Relaxed point defects in ZrSnO3 (R-3)

Each is one defect in a periodic cell, named by the atoms that it adds and removes. Nearby atoms may have rearranged, and its site needn't be the most stable one. Unless it was free, the lattice is the bulk crystal's, which may come from another functional.

Cr in place of one Sn atom (CrO36Sn11Zr12, charge +4), loosely relaxed in r2SCAN+rVV10:
60
Lattice="-2.7123 -7.8297 6.7608 -8.1369 1.5659 6.7608 -8.1369 -1.5659 -6.7608" pbc="T T T"
O -9.934 -1.516 -4.466
Zr -8.151 -1.574 -3.36
O -9.002 -3.132 -2.254
O -11.822 -1.534 -2.278
O -6.326 -1.508 -2.308
Sn -5.409 -3.095 -1.181
Sn -10.811 -3.131 -1.144
Sn -10.896 -6.268 1.149
Sn -13.627 -1.612 1.16
Sn -2.661 -1.533 1.158
O -7.338 -2.949 2.111
O -7.284 -6.245 2.199
O -4.499 -4.667 2.213
O -9.724 -1.592 2.169
O -4.536 -1.546 2.236
O -7.344 -0.208 2.163
O -12.609 -0.001 2.227
O -9.949 -7.866 2.273
O -12.721 -6.24 2.302
O -9.936 -4.665 2.274
O -15.33 -4.635 2.294
O -12.622 -3.161 2.293
O -1.775 -3.168 2.266
O -15.441 -1.563 2.281
Cr -8.134 -1.584 2.754
Zr -8.178 -7.86 3.296
Zr -8.149 -4.796 3.309
Zr -2.667 -4.675 3.337
Zr -5.323 -3.163 3.271
Zr -13.528 -7.801 3.378
Zr -13.607 -4.708 3.436
Zr -10.927 -3.213 3.376
Zr -16.266 -3.115 3.414
Zr -5.319 0.033 3.351
Zr -10.918 0.051 3.362
O -8.881 -2.891 4.174
O -6.6 -1.58 4.157
O -8.918 -0.221 4.192
O -6.332 -7.867 4.411
O -3.581 -6.304 4.42
O -8.942 -6.241 4.448
O -6.374 -4.585 4.371
O -3.687 -3.173 4.438
O -11.789 -7.873 4.499
O -14.443 -6.276 4.494
O -17.218 -4.681 4.462
O -11.729 -4.648 4.51
O -14.475 -3.143 4.498
O -11.623 -1.563 4.45
Sn -5.465 -6.194 5.538
Sn -16.32 -6.315 5.564
Sn -10.822 -6.336 5.621
Sn -8.12 -1.55 5.725
Sn -13.544 -4.742 7.842
Sn -8.089 -4.64 7.911
O -12.636 -6.336 8.991
O -7.243 -6.293 9.015
O -9.99 -4.724 8.984
Zr -10.875 -6.181 10.082
O -9.125 -6.386 11.176

Cr in place of one Sn atom (CrO36Sn11Zr12, charge +2, atomic moments summing to 1.8 μB), loosely relaxed in r2SCAN+rVV10:
60
Lattice="-2.7123 -7.8297 6.7608 -8.1369 1.5659 6.7608 -8.1369 -1.5659 -6.7608" pbc="T T T"
O -9.925 -1.516 -4.459
Zr -8.146 -1.568 -3.341
O -9.014 -3.132 -2.251
O -11.835 -1.532 -2.296
O -6.331 -1.5 -2.294
Sn -10.869 -3.145 -1.162
Sn -5.392 -3.09 -1.165
Sn -10.906 -6.286 1.156
Sn -13.635 -1.604 1.164
Sn -2.642 -1.543 1.158
O -7.286 -6.266 2.177
O -4.481 -4.675 2.189
O -7.264 -3.08 2.178
O -9.847 -1.593 2.24
O -4.508 -1.549 2.231
O -7.26 -0.106 2.205
O -12.634 0.002 2.222
O -9.946 -7.878 2.277
O -12.731 -6.248 2.303
O -9.951 -4.689 2.267
O -15.324 -4.634 2.307
O -12.642 -3.166 2.283
O -1.77 -3.176 2.277
O -15.445 -1.564 2.293
Cr -8.142 -1.559 2.87
Zr -8.118 -4.74 3.246
Zr -5.389 -3.168 3.201
Zr -8.164 -7.836 3.323
Zr -10.899 -3.167 3.322
Zr -10.904 0.017 3.313
Zr -5.374 0.03 3.295
Zr -13.546 -7.816 3.39
Zr -2.696 -4.68 3.372
Zr -16.274 -3.125 3.424
Zr -13.581 -4.708 3.456
O -8.907 -2.939 4.246
O -6.567 -1.582 4.219
O -8.931 -0.172 4.234
O -6.326 -7.874 4.403
O -3.572 -6.318 4.402
O -8.938 -6.23 4.432
O -6.344 -4.639 4.35
O -3.704 -3.177 4.424
O -11.654 -1.562 4.44
O -11.785 -7.859 4.499
O -14.44 -6.277 4.503
O -17.222 -4.679 4.477
O -11.726 -4.633 4.496
O -14.481 -3.149 4.505
Sn -5.449 -6.221 5.51
Sn -16.327 -6.329 5.566
Sn -10.793 -6.29 5.593
Sn -8.129 -1.551 5.742
Sn -13.549 -4.734 7.828
Sn -8.076 -4.627 7.91
O -12.644 -6.324 8.969
O -7.224 -6.288 8.998
O -9.977 -4.691 8.964
Zr -10.844 -6.208 10.002
O -9.103 -6.344 11.151

Cr in place of one Sn atom (CrO36Sn11Zr12, atomic moments summing to 3.3 μB), loosely relaxed in r2SCAN+rVV10:
60
Lattice="-2.7123 -7.8297 6.7608 -8.1369 1.5659 6.7608 -8.1369 -1.5659 -6.7608" pbc="T T T"
O -9.913 -1.523 -4.464
Zr -8.138 -1.563 -3.346
O -8.99 -3.133 -2.252
O -11.773 -1.52 -2.269
O -6.351 -1.503 -2.261
Sn -10.853 -3.137 -1.161
Sn -5.424 -3.113 -1.156
Sn -10.875 -6.265 1.181
Sn -13.586 -1.567 1.173
Sn -2.678 -1.557 1.172
Cr -8.208 -1.561 1.919
O -7.292 -6.259 2.245
O -7.167 -3.183 2.222
O -10.145 -1.563 2.172
O -7.148 0.05 2.215
O -9.946 -7.865 2.29
O -12.716 -6.251 2.297
O -15.347 -4.66 2.301
O -9.934 -4.667 2.272
O -4.474 -4.673 2.261
O -12.684 -3.185 2.281
O -1.781 -3.172 2.286
O -15.429 -1.555 2.288
O -4.512 -1.555 2.277
O -12.672 0.047 2.272
Zr -8.127 -4.691 3.344
Zr -10.889 -3.131 3.334
Zr -5.397 -3.134 3.326
Zr -13.558 -7.828 3.386
Zr -8.156 -7.813 3.366
Zr -13.578 -4.703 3.431
Zr -2.702 -4.702 3.395
Zr -16.275 -3.127 3.384
Zr -10.883 0.004 3.354
Zr -5.403 0.005 3.365
O -6.34 -4.656 4.439
O -9.047 -3.105 4.377
O -6.29 -1.574 4.434
O -9.036 -0.011 4.369
O -11.779 -7.864 4.502
O -6.359 -7.86 4.456
O -14.427 -6.277 4.511
O -3.557 -6.295 4.455
O -8.985 -6.236 4.474
O -17.197 -4.661 4.489
O -11.77 -4.647 4.49
O -14.498 -3.158 4.499
O -3.638 -3.181 4.48
O -11.714 -1.564 4.477
Sn -5.416 -6.26 5.549
Sn -16.296 -6.287 5.589
Sn -10.835 -6.261 5.591
Sn -8.129 -1.561 5.553
Sn -13.564 -4.692 7.916
Sn -8.111 -4.681 7.928
O -12.648 -6.301 9.011
O -7.196 -6.289 9.035
O -9.978 -4.682 9.008
Zr -10.836 -6.263 10.06
O -9.073 -6.304 11.209

Cr in place of one Sn atom (CrO36Sn11Zr12, charge -2, atomic moments summing to 3.4 μB), loosely relaxed in r2SCAN+rVV10:
60
Lattice="-2.7123 -7.8297 6.7608 -8.1369 1.5659 6.7608 -8.1369 -1.5659 -6.7608" pbc="T T T"
O -9.936 -1.548 -4.535
Zr -8.143 -1.58 -3.456
O -8.96 -3.155 -2.354
O -6.377 -1.552 -2.361
O -11.701 -1.503 -2.28
Sn -10.792 -3.149 -1.218
Sn -5.463 -3.111 -1.207
Sn -10.847 -6.217 1.142
Sn -13.488 -1.591 1.128
Sn -2.78 -1.574 1.127
O -9.973 -7.894 2.171
O -12.7 -6.262 2.244
O -7.319 -6.26 2.213
O -15.327 -4.692 2.214
O -4.469 -4.634 2.215
O -1.744 -3.149 2.166
O -15.384 -1.556 2.185
O -12.612 0.021 2.235
O -9.928 -4.697 2.302
O -12.652 -3.214 2.269
O -10.189 -1.627 2.264
O -4.558 -1.577 2.294
O -7.057 0.175 2.256
O -7.238 -3.138 2.457
Cr -8.269 -1.336 2.455
Zr -8.161 -7.852 3.259
Zr -13.554 -7.842 3.33
Zr -2.674 -4.687 3.277
Zr -16.242 -3.131 3.25
Zr -13.57 -4.721 3.375
Zr -10.859 -3.182 3.393
Zr -5.415 -3.186 3.435
Zr -10.823 0.014 3.432
Zr -5.387 -0.021 3.41
Zr -8.099 -4.733 3.461
O -11.762 -7.899 4.433
O -6.532 -7.894 4.449
O -9.053 -6.347 4.436
O -17.145 -4.641 4.383
O -14.494 -3.163 4.42
O -3.538 -3.149 4.421
O -14.43 -6.293 4.459
O -3.447 -6.123 4.453
O -11.829 -4.714 4.496
O -6.299 -4.745 4.462
O -11.709 -1.58 4.527
O -9.17 -3.372 4.593
O -6.044 -1.594 4.606
O -9.515 0.841 4.868
Sn -8.196 -1.451 5.304
Sn -16.297 -6.236 5.54
Sn -5.21 -6.626 5.564
Sn -10.842 -6.316 5.567
Sn -8.138 -4.752 7.88
Sn -13.578 -4.673 7.916
O -7.187 -6.31 9.024
O -12.689 -6.225 9.03
O -9.982 -4.715 8.981
Zr -10.878 -6.272 10.161
O -9.071 -6.313 11.278

Cr in place of one Sn atom (CrO36Sn11Zr12, charge -4, atomic moments summing to 2 μB), loosely relaxed in r2SCAN+rVV10:
60
Lattice="-2.7123 -7.8297 6.7608 -8.1369 1.5659 6.7608 -8.1369 -1.5659 -6.7608" pbc="T T T"
O -9.924 -1.581 -4.53
Zr -8.145 -1.586 -3.388
O -6.339 -1.554 -2.356
O -8.834 -3.157 -2.342
O -11.713 -1.384 -2.275
Sn -5.504 -3.162 -1.24
Sn -11.474 -3.171 -1.139
Sn -10.764 -6.237 1.13
Sn -13.504 -1.558 1.124
Sn -2.813 -1.568 1.129
O -12.694 -6.274 2.139
O -15.351 -4.677 2.121
O -9.918 -7.916 2.159
O -7.329 -6.239 2.216
O -4.494 -4.609 2.182
O -12.625 -3.199 2.212
O -1.775 -3.133 2.158
O -15.363 -1.545 2.186
O -12.564 -0.002 2.205
O -7.038 0.151 2.184
O -9.911 -4.713 2.297
O -10.074 -1.686 2.289
O -4.588 -1.588 2.308
O -7.283 -3.067 2.653
Cr -8.244 -1.234 2.738
Zr -8.093 -7.894 3.233
Zr -2.657 -4.751 3.206
Zr -13.581 -4.708 3.224
Zr -13.567 -7.841 3.256
Zr -16.278 -3.094 3.268
Zr -10.833 -3.178 3.462
Zr -5.402 -3.2 3.472
Zr -10.745 -0.016 3.455
Zr -5.455 -0.039 3.48
Zr -8.133 -4.747 3.553
O -17.128 -4.685 4.319
O -6.466 -7.855 4.435
O -11.759 -7.845 4.384
O -9.017 -6.44 4.445
O -14.424 -6.271 4.36
O -3.499 -6.131 4.392
O -11.896 -4.748 4.42
O -3.495 -3.306 4.4
O -14.489 -3.209 4.372
O -6.277 -4.785 4.5
O -11.802 -1.61 4.495
O -9.341 -3.677 4.713
O -5.431 -1.655 4.853
O -9.484 0.888 4.952
Sn -8.367 -0.947 5.426
Sn -10.839 -6.257 5.507
Sn -16.231 -6.204 5.491
Sn -5.223 -6.556 5.573
Sn -8.127 -4.796 7.83
Sn -13.611 -4.672 7.911
O -9.969 -4.737 8.874
O -7.207 -6.374 8.991
O -12.727 -6.173 9.042
Zr -10.885 -6.303 10.119
O -9.019 -6.218 11.225

Cr in place of one Sn atom (CrO36Sn11Zr12, charge -3, atomic moments summing to 2.8 μB), loosely relaxed in r2SCAN+rVV10:
60
Lattice="-2.7123 -7.8297 6.7608 -8.1369 1.5659 6.7608 -8.1369 -1.5659 -6.7608" pbc="T T T"
O -9.937 -1.572 -4.578
Zr -8.146 -1.577 -3.493
O -8.954 -3.157 -2.39
O -6.384 -1.562 -2.392
O -11.654 -1.481 -2.287
Sn -5.523 -3.151 -1.256
Sn -10.801 -3.153 -1.241
Sn -10.813 -6.216 1.098
Sn -13.472 -1.582 1.099
Sn -2.855 -1.585 1.12
O -9.951 -7.903 2.127
O -15.362 -4.708 2.144
O -1.779 -3.16 2.137
O -12.699 -6.278 2.16
O -7.305 -6.254 2.218
O -4.479 -4.642 2.238
O -12.639 -3.226 2.202
O -15.375 -1.56 2.157
O -12.581 0.017 2.227
O -9.916 -4.712 2.267
O -10.142 -1.637 2.301
O -4.582 -1.586 2.325
O -7.027 0.183 2.267
O -7.246 -3.094 2.569
Cr -8.243 -1.287 2.66
Zr -8.142 -7.857 3.232
Zr -16.264 -3.135 3.192
Zr -13.567 -7.853 3.264
Zr -13.579 -4.727 3.264
Zr -2.673 -4.718 3.262
Zr -10.839 -3.2 3.415
Zr -8.119 -4.719 3.507
Zr -5.407 -3.167 3.521
Zr -5.424 -0.056 3.536
Zr -10.835 -0.004 3.48
O -11.754 -7.892 4.375
O -9.054 -6.395 4.423
O -14.405 -6.285 4.395
O -11.879 -4.746 4.434
O -17.133 -4.629 4.356
O -14.514 -3.197 4.359
O -3.48 -3.196 4.427
O -6.539 -7.877 4.46
O -3.465 -6.124 4.475
O -6.285 -4.798 4.496
O -11.794 -1.603 4.495
O -9.283 -3.553 4.621
O -5.774 -1.639 4.751
O -9.566 0.869 4.938
Sn -8.339 -0.954 5.416
Sn -10.864 -6.307 5.511
Sn -16.215 -6.153 5.526
Sn -5.268 -6.556 5.585
Sn -8.167 -4.835 7.874
Sn -13.554 -4.699 7.947
O -7.198 -6.366 9.016
O -9.983 -4.752 8.987
O -12.672 -6.252 9.088
Zr -10.855 -6.284 10.232
O -8.972 -6.181 11.261

Cr in place of one Sn atom (CrO36Sn11Zr12, charge -1, atomic moments summing to 4 μB), loosely relaxed in r2SCAN+rVV10:
60
Lattice="-2.7123 -7.8297 6.7608 -8.1369 1.5659 6.7608 -8.1369 -1.5659 -6.7608" pbc="T T T"
O -9.904 -1.516 -4.432
Zr -8.134 -1.567 -3.306
O -11.784 -1.519 -2.252
O -8.997 -3.137 -2.224
O -6.34 -1.514 -2.239
Sn -10.879 -3.144 -1.16
Sn -5.384 -3.107 -1.147
Sn -10.892 -6.302 1.212
Sn -13.601 -1.582 1.189
Sn -2.652 -1.55 1.197
Cr -8.189 -1.507 1.806
O -7.074 0.179 2.145
O -7.309 -6.29 2.231
O -4.459 -4.668 2.237
O -7.15 -3.287 2.185
O -10.203 -1.591 2.153
O -9.947 -7.885 2.319
O -12.718 -6.254 2.336
O -15.344 -4.659 2.334
O -9.961 -4.712 2.287
O -12.703 -3.195 2.294
O -1.77 -3.164 2.307
O -15.433 -1.556 2.314
O -4.497 -1.549 2.271
O -12.691 0.036 2.265
Zr -8.123 -4.688 3.314
Zr -10.875 -3.126 3.315
Zr -5.43 -3.139 3.279
Zr -10.858 -0.015 3.288
Zr -5.422 0.019 3.332
Zr -13.559 -7.834 3.432
Zr -8.139 -7.815 3.393
Zr -2.723 -4.695 3.415
Zr -16.275 -3.128 3.411
Zr -13.565 -4.699 3.471
O -9.026 -0.007 4.338
O -6.345 -7.876 4.446
O -3.556 -6.294 4.44
O -6.336 -4.667 4.431
O -9.049 -3.123 4.383
O -6.322 -1.569 4.385
O -11.768 -7.859 4.535
O -14.431 -6.277 4.545
O -8.972 -6.253 4.493
O -17.207 -4.657 4.511
O -11.771 -4.644 4.518
O -14.495 -3.15 4.527
O -3.661 -3.177 4.478
O -11.697 -1.558 4.47
Sn -5.413 -6.268 5.524
Sn -8.137 -1.554 5.523
Sn -16.326 -6.306 5.591
Sn -10.807 -6.248 5.612
Sn -13.593 -4.663 7.903
Sn -8.097 -4.668 7.94
O -12.674 -6.26 8.981
O -7.166 -6.265 9.047
O -9.964 -4.643 9.005
Zr -10.836 -6.27 9.993
O -9.088 -6.302 11.208

Cr in place of one Sn atom (CrO36Sn11Zr12, charge +1, atomic moments summing to 2.7 μB), loosely relaxed in r2SCAN+rVV10:
60
Lattice="-2.7123 -7.8297 6.7608 -8.1369 1.5659 6.7608 -8.1369 -1.5659 -6.7608" pbc="T T T"
O -9.915 -1.516 -4.449
Zr -8.144 -1.567 -3.319
O -11.833 -1.523 -2.295
O -6.33 -1.513 -2.275
O -9.016 -3.135 -2.241
Sn -10.888 -3.134 -1.168
Sn -5.361 -3.106 -1.173
Sn -10.901 -6.315 1.167
Sn -13.649 -1.586 1.159
Sn -2.634 -1.549 1.177
O -7.292 -6.282 2.19
O -4.469 -4.679 2.197
O -12.676 -3.175 2.248
O -7.226 -3.154 2.195
O -9.967 -1.576 2.207
O -4.496 -1.552 2.234
O -12.663 0.014 2.215
O -7.21 0.004 2.197
O -9.943 -7.887 2.299
O -12.729 -6.253 2.306
O -9.951 -4.714 2.256
O -15.332 -4.635 2.308
O -1.768 -3.178 2.291
O -15.453 -1.56 2.297
Cr -8.138 -1.57 2.941
Zr -8.114 -4.735 3.248
Zr -5.398 -3.17 3.204
Zr -10.894 -3.14 3.244
Zr -10.89 -0.01 3.252
Zr -5.399 0.037 3.26
Zr -13.555 -7.824 3.402
Zr -8.151 -7.836 3.361
Zr -2.706 -4.691 3.398
Zr -16.272 -3.126 3.426
Zr -13.568 -4.701 3.452
O -8.941 -2.967 4.25
O -6.515 -1.575 4.241
O -8.936 -0.167 4.235
O -6.324 -7.891 4.405
O -3.562 -6.321 4.407
O -6.336 -4.657 4.363
O -3.696 -3.179 4.438
O -11.677 -1.567 4.409
O -11.785 -7.854 4.508
O -14.435 -6.27 4.505
O -8.944 -6.236 4.451
O -17.215 -4.675 4.488
O -11.733 -4.619 4.473
O -14.48 -3.148 4.504
Sn -5.431 -6.253 5.498
Sn -16.324 -6.332 5.567
Sn -10.806 -6.253 5.586
Sn -8.132 -1.563 5.728
Sn -13.565 -4.714 7.841
Sn -8.077 -4.626 7.906
O -12.655 -6.294 8.962
O -7.202 -6.27 8.99
O -9.967 -4.666 8.963
Zr -10.827 -6.231 9.957
O -9.09 -6.318 11.145

Cr in place of one Sn atom (CrO36Sn11Zr12, charge +3, atomic moments summing to 2.6 μB), loosely relaxed in r2SCAN+rVV10:
60
Lattice="-2.7123 -7.8297 6.7608 -8.1369 1.5659 6.7608 -8.1369 -1.5659 -6.7608" pbc="T T T"
O -9.915 -1.509 -4.45
Zr -8.144 -1.567 -3.308
O -11.835 -1.538 -2.289
O -6.319 -1.517 -2.274
O -9.02 -3.139 -2.243
Sn -10.876 -3.161 -1.171
Sn -5.362 -3.115 -1.177
Sn -10.899 -6.32 1.197
Sn -13.646 -1.573 1.185
Sn -2.642 -1.532 1.193
O -7.292 -6.274 2.188
O -9.953 -4.702 2.248
O -4.488 -4.677 2.178
O -7.266 -3.085 2.185
O -9.846 -1.588 2.222
O -4.503 -1.553 2.238
O -7.256 -0.105 2.207
O -12.641 0.019 2.221
O -9.943 -7.882 2.3
O -12.721 -6.255 2.306
O -15.329 -4.628 2.293
O -12.655 -3.151 2.26
O -1.77 -3.166 2.274
O -15.446 -1.556 2.302
Cr -8.141 -1.565 2.853
Zr -5.388 -3.171 3.217
Zr -8.123 -4.746 3.252
Zr -2.703 -4.682 3.344
Zr -10.9 -3.162 3.297
Zr -10.896 0.018 3.293
Zr -5.375 0.029 3.293
Zr -13.55 -7.821 3.41
Zr -8.16 -7.833 3.363
Zr -13.58 -4.699 3.432
Zr -16.271 -3.123 3.427
O -8.916 -2.938 4.236
O -6.559 -1.584 4.221
O -8.93 -0.17 4.225
O -6.315 -7.88 4.415
O -3.564 -6.315 4.396
O -8.949 -6.224 4.446
O -6.34 -4.655 4.356
O -3.7 -3.192 4.426
O -11.654 -1.562 4.416
O -11.789 -7.855 4.516
O -14.454 -6.265 4.498
O -17.221 -4.69 4.466
O -11.732 -4.622 4.474
O -14.478 -3.153 4.504
Sn -16.331 -6.316 5.534
Sn -5.421 -6.227 5.49
Sn -10.811 -6.266 5.601
Sn -8.133 -1.548 5.727
Sn -13.575 -4.728 7.84
Sn -8.074 -4.633 7.907
O -12.649 -6.306 8.961
O -7.221 -6.283 9.005
O -9.971 -4.694 8.956
Zr -10.845 -6.215 9.994
O -9.1 -6.333 11.159

Cr in place of one Sn atom (CrO36Sn11Zr12, charge +2, atomic moments summing to 1.8 μB), loosely relaxed in HSE06:
60
Lattice="-2.7123 -7.8297 6.7608 -8.1369 1.5659 6.7608 -8.1369 -1.5659 -6.7608" pbc="T T T"
O -9.92 -1.51 -4.444
Zr -8.146 -1.569 -3.336
O -9.007 -3.134 -2.256
O -11.844 -1.525 -2.305
O -6.333 -1.494 -2.295
Sn -10.876 -3.152 -1.194
Sn -5.383 -3.096 -1.19
Sn -10.906 -6.288 1.184
Sn -13.632 -1.598 1.187
Sn -2.644 -1.539 1.187
O -7.292 -6.266 2.186
O -4.482 -4.666 2.192
O -7.266 -3.077 2.185
O -9.84 -1.592 2.244
O -4.522 -1.549 2.241
O -7.264 -0.108 2.216
O -12.628 0.01 2.231
O -9.94 -7.886 2.289
O -12.736 -6.248 2.319
O -9.945 -4.681 2.273
O -15.319 -4.627 2.318
O -12.636 -3.171 2.287
O -1.767 -3.182 2.286
O -15.448 -1.563 2.307
Cr -8.145 -1.555 2.864
Zr -8.117 -4.738 3.24
Zr -5.395 -3.169 3.2
Zr -8.162 -7.836 3.329
Zr -10.895 -3.165 3.317
Zr -10.898 0.015 3.308
Zr -5.379 0.03 3.294
Zr -13.548 -7.816 3.396
Zr -2.699 -4.682 3.368
Zr -16.272 -3.125 3.426
Zr -13.579 -4.703 3.457
O -8.899 -2.927 4.233
O -6.58 -1.582 4.21
O -8.926 -0.18 4.228
O -6.352 -4.634 4.34
O -6.326 -7.886 4.393
O -3.563 -6.32 4.392
O -8.929 -6.227 4.421
O -3.714 -3.191 4.408
O -11.639 -1.562 4.424
O -11.791 -7.867 4.496
O -14.432 -6.273 4.497
O -17.229 -4.671 4.469
O -11.73 -4.618 4.484
O -14.486 -3.156 4.501
Sn -16.329 -6.327 5.543
Sn -5.447 -6.222 5.482
Sn -10.796 -6.287 5.568
Sn -8.132 -1.552 5.742
Sn -13.548 -4.737 7.85
Sn -8.073 -4.626 7.938
O -12.637 -6.329 8.976
O -7.221 -6.295 9.007
O -9.984 -4.695 8.972
Zr -10.843 -6.212 10.003
O -9.108 -6.35 11.143

Cr in place of one Sn atom (CrO36Sn11Zr12, charge +1, atomic moments summing to 2.7 μB), loosely relaxed in HSE06:
60
Lattice="-2.7123 -7.8297 6.7608 -8.1369 1.5659 6.7608 -8.1369 -1.5659 -6.7608" pbc="T T T"
O -9.91 -1.512 -4.436
Zr -8.143 -1.567 -3.315
O -11.84 -1.517 -2.305
O -6.333 -1.505 -2.277
O -9.009 -3.135 -2.245
Sn -10.893 -3.138 -1.196
Sn -5.359 -3.108 -1.194
Sn -10.9 -6.313 1.194
Sn -13.648 -1.586 1.183
Sn -2.634 -1.549 1.203
O -7.297 -6.283 2.198
O -4.467 -4.672 2.203
O -7.22 -3.163 2.198
O -9.977 -1.577 2.21
O -4.505 -1.554 2.242
O -12.66 0.019 2.225
O -7.207 0.015 2.2
O -9.939 -7.893 2.309
O -12.734 -6.254 2.32
O -9.945 -4.703 2.263
O -15.328 -4.629 2.32
O -12.67 -3.182 2.255
O -1.765 -3.184 2.301
O -15.456 -1.56 2.311
Cr -8.137 -1.571 2.932
Zr -8.112 -4.734 3.244
Zr -5.401 -3.172 3.204
Zr -10.893 -3.137 3.243
Zr -10.889 -0.013 3.25
Zr -5.402 0.037 3.256
Zr -13.554 -7.825 3.406
Zr -8.15 -7.836 3.364
Zr -2.707 -4.692 3.398
Zr -16.272 -3.125 3.431
Zr -13.569 -4.7 3.454
O -8.935 -2.959 4.234
O -6.524 -1.575 4.225
O -8.933 -0.173 4.222
O -6.326 -7.899 4.396
O -3.554 -6.321 4.398
O -8.937 -6.234 4.442
O -6.343 -4.651 4.356
O -3.703 -3.19 4.427
O -11.666 -1.566 4.401
O -11.788 -7.86 4.506
O -14.429 -6.27 4.498
O -17.221 -4.668 4.484
O -11.739 -4.608 4.464
O -14.484 -3.155 4.501
Sn -16.327 -6.334 5.545
Sn -5.431 -6.252 5.473
Sn -10.808 -6.248 5.562
Sn -8.132 -1.562 5.718
Sn -13.562 -4.715 7.862
Sn -8.075 -4.623 7.933
O -12.65 -6.302 8.968
O -7.198 -6.278 8.997
O -9.973 -4.667 8.973
Zr -10.826 -6.232 9.956
O -9.094 -6.325 11.137

Cr in place of one Sn atom (CrO36Sn11Zr12, atomic moments summing to 3.4 μB), relaxed in HSE06:
60
Lattice="-2.7123 -7.8297 6.7608 -8.1369 1.5659 6.7608 -8.1369 -1.5659 -6.7608" pbc="T T T"
O -9.904 -1.516 -4.448
Zr -8.135 -1.563 -3.339
O -11.781 -1.516 -2.279
O -6.353 -1.495 -2.257
O -8.984 -3.132 -2.25
Sn -10.867 -3.145 -1.191
Sn -5.406 -3.117 -1.181
Sn -10.878 -6.268 1.204
Sn -13.583 -1.57 1.2
Sn -2.673 -1.553 1.202
Cr -8.202 -1.558 1.93
O -7.16 -3.206 2.215
O -10.172 -1.563 2.173
O -7.137 0.078 2.208
O -9.941 -7.871 2.304
O -12.718 -6.252 2.317
O -7.3 -6.262 2.253
O -15.341 -4.652 2.318
O -9.931 -4.661 2.274
O -4.471 -4.668 2.264
O -12.679 -3.194 2.292
O -1.776 -3.176 2.301
O -15.431 -1.555 2.307
O -4.52 -1.557 2.279
O -12.672 0.052 2.285
Zr -8.127 -4.69 3.337
Zr -10.885 -3.129 3.329
Zr -5.406 -3.137 3.315
Zr -10.884 0.002 3.348
Zr -13.554 -7.829 3.396
Zr -8.154 -7.811 3.372
Zr -13.577 -4.702 3.437
Zr -2.707 -4.702 3.396
Zr -16.274 -3.126 3.395
Zr -5.408 0.005 3.354
O -9.035 -0.016 4.347
O -6.359 -7.867 4.448
O -3.554 -6.297 4.444
O -6.35 -4.646 4.432
O -9.044 -3.103 4.361
O -6.295 -1.574 4.411
O -11.778 -7.87 4.509
O -14.421 -6.277 4.507
O -8.977 -6.233 4.467
O -17.204 -4.658 4.486
O -11.771 -4.634 4.485
O -14.499 -3.164 4.5
O -3.654 -3.191 4.467
O -11.694 -1.564 4.471
Sn -5.422 -6.254 5.525
Sn -8.127 -1.562 5.533
Sn -16.303 -6.3 5.563
Sn -10.83 -6.248 5.569
Sn -13.57 -4.688 7.93
Sn -8.108 -4.677 7.957
O -12.647 -6.308 9.009
O -7.186 -6.293 9.044
O -9.984 -4.679 9.019
Zr -10.838 -6.263 10.053
O -9.086 -6.318 11.2

Cr in place of one Sn atom (CrO36Sn11Zr12, charge -1, atomic moments summing to 4 μB), loosely relaxed in HSE06:
60
Lattice="-2.7123 -7.8297 6.7608 -8.1369 1.5659 6.7608 -8.1369 -1.5659 -6.7608" pbc="T T T"
O -9.895 -1.512 -4.418
Zr -8.132 -1.567 -3.298
O -11.785 -1.515 -2.26
O -8.995 -3.138 -2.225
O -6.342 -1.51 -2.235
Sn -10.893 -3.155 -1.177
Sn -5.372 -3.115 -1.167
Sn -10.892 -6.3 1.229
Sn -13.594 -1.585 1.216
Sn -2.651 -1.546 1.219
Cr -8.198 -1.489 1.759
O -7.047 0.229 2.148
O -7.311 -6.292 2.247
O -4.451 -4.664 2.247
O -7.128 -3.325 2.187
O -10.257 -1.59 2.153
O -9.946 -7.888 2.332
O -9.958 -4.708 2.289
O -12.704 -3.209 2.307
O -1.767 -3.165 2.321
O -15.436 -1.559 2.333
O -4.501 -1.549 2.272
O -12.694 0.042 2.277
O -12.72 -6.255 2.35
O -15.34 -4.653 2.35
Zr -8.124 -4.683 3.307
Zr -10.872 -3.124 3.308
Zr -5.435 -3.138 3.27
Zr -10.862 -0.017 3.28
Zr -5.421 0.018 3.324
Zr -13.553 -7.833 3.439
Zr -8.137 -7.817 3.398
Zr -2.72 -4.699 3.417
Zr -16.276 -3.131 3.423
Zr -13.567 -4.702 3.48
O -9.035 0.006 4.323
O -6.348 -7.883 4.442
O -3.551 -6.294 4.435
O -6.341 -4.658 4.427
O -9.053 -3.126 4.367
O -6.314 -1.568 4.368
O -11.768 -7.866 4.539
O -14.428 -6.281 4.542
O -8.966 -6.254 4.485
O -17.211 -4.656 4.513
O -11.776 -4.634 4.511
O -14.5 -3.16 4.53
O -3.669 -3.19 4.466
O -11.682 -1.559 4.465
Sn -5.416 -6.269 5.506
Sn -8.139 -1.55 5.479
Sn -16.331 -6.32 5.578
Sn -10.806 -6.24 5.594
Sn -13.594 -4.657 7.916
Sn -8.096 -4.667 7.97
O -12.673 -6.262 8.985
O -9.968 -4.639 9.015
O -7.153 -6.27 9.057
Zr -10.834 -6.268 9.985
O -9.095 -6.313 11.201
